Relaxed surfaces of GeFe2Co (F-43m)

Miller indices refer to the conventional cell with roughly a = 5.7 Å. A slab's termination, or an adsorbate's site, needn't be the most stable one. Unless it was free, the lattice is the bulk crystal's, which may come from another functional.

A (110) slab (4 Co, 8 Fe and 4 Ge atoms, net moment 24 μB), relaxed in RPBE:
16
Lattice="4.0759 0 0 0 5.7642 0 0 0 20.2539" pbc="T T F"
Ge 0 5.727 6.91
Fe 2.038 1.395 7.049
Fe 0 2.896 7.082
Co 2.038 4.353 7.171
Fe 2.038 0.024 9.136
Co 0 1.438 9.064
Ge 2.038 2.882 9.125
Fe 0 4.342 9.073
Ge 0 0 11.129
Fe 0 2.906 11.118
Fe 2.038 1.46 11.181
Co 2.038 4.321 11.19
Co 0 1.47 13.083
Fe 2.038 0.014 13.172
Fe 0 4.277 13.205
Ge 2.038 2.845 13.343

A (110) slab with H added as an adsorbate (8 Co, 16 Fe, 8 Ge and 1 H atoms, net moment 46.7 μB), relaxed in RPBE with the first 16 atoms held:
33
Lattice="4.0759 5.7642 0 -4.0759 5.7642 0 0 0 20.2539" pbc="T T F"
Ge 0 5.727 5.66
Ge 0 11.491 5.66
Fe 0 2.896 5.832
Fe -2.038 7.159 5.799
Fe 2.038 7.159 5.799
Fe 0 8.66 5.832
Co -2.038 4.353 5.921
Co 2.038 4.353 5.921
Co 0 1.438 7.814
Fe 0 4.342 7.823
Co 0 7.203 7.814
Fe 0 10.107 7.823
Ge -2.038 2.882 7.875
Ge 2.038 2.882 7.875
Fe -2.038 5.788 7.886
Fe 2.038 5.788 7.886
Ge 0 0.006 9.879
Fe 0 2.909 9.872
Co -2.039 4.327 9.94
Co 2.039 4.327 9.94
Ge 0 5.771 9.866
Fe -2.04 7.218 9.93
Fe 2.04 7.218 9.93
Fe 0 8.662 9.865
Co 0 1.467 11.827
Co 0 7.233 11.838
Fe 0 4.263 11.947
Fe 0 10.05 11.927
Fe -2.039 5.767 11.957
Fe 2.039 5.767 11.957
Ge -2.036 8.602 12.071
Ge 2.036 8.602 12.071
H 0 5.81 12.815

A (110) slab with H added as an adsorbate (8 Co, 16 Fe, 8 Ge and 1 H atoms, net moment 46.7 μB), relaxed in RPBE with the first 16 atoms held:
33
Lattice="4.0759 5.7642 0 -4.0759 5.7642 0 0 0 20.2539" pbc="T T F"
Ge 0 5.727 5.66
Ge 0 11.491 5.66
Fe 0 2.896 5.832
Fe -2.038 7.159 5.799
Fe 2.038 7.159 5.799
Fe 0 8.66 5.832
Co -2.038 4.353 5.921
Co 2.038 4.353 5.921
Co 0 1.438 7.814
Fe 0 4.342 7.823
Co 0 7.203 7.814
Fe 0 10.107 7.823
Ge -2.038 2.882 7.875
Ge 2.038 2.882 7.875
Fe -2.038 5.788 7.886
Fe 2.038 5.788 7.886
Ge 0 0.008 9.882
Fe -0.002 2.916 9.875
Co -2.043 4.326 9.937
Co 2.037 4.326 9.937
Ge -0.001 5.771 9.867
Fe -2.044 7.219 9.928
Fe 2.038 7.221 9.927
Fe -0.002 8.656 9.869
Co 0.002 1.483 11.829
Co -0.001 7.214 11.847
Fe 2.068 5.768 11.935
Fe -0.002 10.042 11.925
Fe 0.001 4.28 11.964
Fe -2.048 5.765 11.953
Ge -2.033 8.604 12.069
Ge 2.03 8.602 12.07
H -0.352 5.812 12.825

A (110) slab with N added as an adsorbate (8 Co, 16 Fe, 8 Ge and 1 N atoms, net moment 44.1 μB), relaxed in RPBE with the first 16 atoms held:
33
Lattice="4.0759 5.7642 0 -4.0759 5.7642 0 0 0 20.2539" pbc="T T F"
Ge 0 5.727 5.66
Ge 0 11.491 5.66
Fe 0 2.896 5.832
Fe -2.038 7.159 5.799
Fe 2.038 7.159 5.799
Fe 0 8.66 5.832
Co -2.038 4.353 5.921
Co 2.038 4.353 5.921
Co 0 1.438 7.814
Fe 0 4.342 7.823
Co 0 7.203 7.814
Fe 0 10.107 7.823
Ge -2.038 2.882 7.875
Ge 2.038 2.882 7.875
Fe -2.038 5.788 7.886
Fe 2.038 5.788 7.886
Ge 0 0.014 9.844
Fe 0 2.849 9.848
Ge 0 5.764 9.839
Fe 0 8.709 9.881
Co -2.017 4.353 9.971
Co 2.017 4.353 9.971
Fe -2.001 7.22 9.969
Fe 2.001 7.22 9.969
Co 0 1.357 11.812
Fe 0 4.199 11.895
Co 0 7.474 11.971
Fe 0 10.173 11.965
Ge -2 2.898 12.078
Ge 2 2.898 12.078
Fe -1.955 5.851 12.061
Fe 1.955 5.851 12.061
N 0 5.778 12.654

A (110) slab with N added as an adsorbate (8 Co, 16 Fe, 8 Ge and 1 N atoms, net moment 45 μB), relaxed in RPBE with the first 16 atoms held:
33
Lattice="4.0759 5.7642 0 -4.0759 5.7642 0 0 0 20.2539" pbc="T T F"
Ge 0 5.727 5.66
Ge 0 11.491 5.66
Fe 0 2.896 5.832
Fe -2.038 7.159 5.799
Fe 2.038 7.159 5.799
Fe 0 8.66 5.832
Co -2.038 4.353 5.921
Co 2.038 4.353 5.921
Co 0 1.438 7.814
Fe 0 4.342 7.823
Co 0 7.203 7.814
Fe 0 10.107 7.823
Ge -2.038 2.882 7.875
Ge 2.038 2.882 7.875
Fe -2.038 5.788 7.886
Fe 2.038 5.788 7.886
Ge -0.004 5.773 9.83
Ge 0.01 0.017 9.89
Fe -0.003 2.879 9.855
Co 2.028 4.345 9.947
Fe -0.001 8.685 9.856
Co -2.032 4.333 9.954
Fe -2.022 7.22 9.962
Fe 2.018 7.209 9.951
Co 0.01 1.461 11.848
Fe -0.034 4.353 11.895
Co -0.02 7.226 11.889
Fe 0.022 10.074 11.929
Ge 2.012 2.93 12.041
Fe -2.055 5.793 12.042
Fe 2.078 5.775 12
Ge 2.049 8.606 12.041
N -0.333 5.767 12.886

A (110) slab (8 Co, 16 Fe and 8 Ge atoms, net moment 47.2 μB), relaxed in RPBE with the first 16 atoms held:
32
Lattice="4.0759 5.7642 0 -4.0759 5.7642 0 0 0 20.2539" pbc="T T F"
Ge 0 5.727 5.66
Ge 0 11.491 5.66
Fe 0 2.896 5.832
Fe -2.038 7.159 5.799
Fe 2.038 7.159 5.799
Fe 0 8.66 5.832
Co -2.038 4.353 5.921
Co 2.038 4.353 5.921
Co 0 1.438 7.814
Fe 0 4.342 7.823
Co 0 7.203 7.814
Fe 0 10.107 7.823
Ge -2.038 2.882 7.875
Ge 2.038 2.882 7.875
Fe -2.038 5.788 7.886
Fe 2.038 5.788 7.886
Ge 0 0.002 9.878
Fe 0 2.905 9.867
Co -2.038 4.321 9.938
Co 2.038 4.321 9.938
Ge 0 5.766 9.878
Fe -2.038 7.223 9.931
Fe 2.038 7.223 9.931
Fe 0 8.669 9.868
Co 0 1.469 11.832
Co 0 7.233 11.831
Fe 0 4.276 11.946
Fe -2.038 5.774 11.923
Fe 2.038 5.774 11.923
Fe 0 10.04 11.947
Ge -2.037 8.606 12.086
Ge 2.037 8.606 12.086
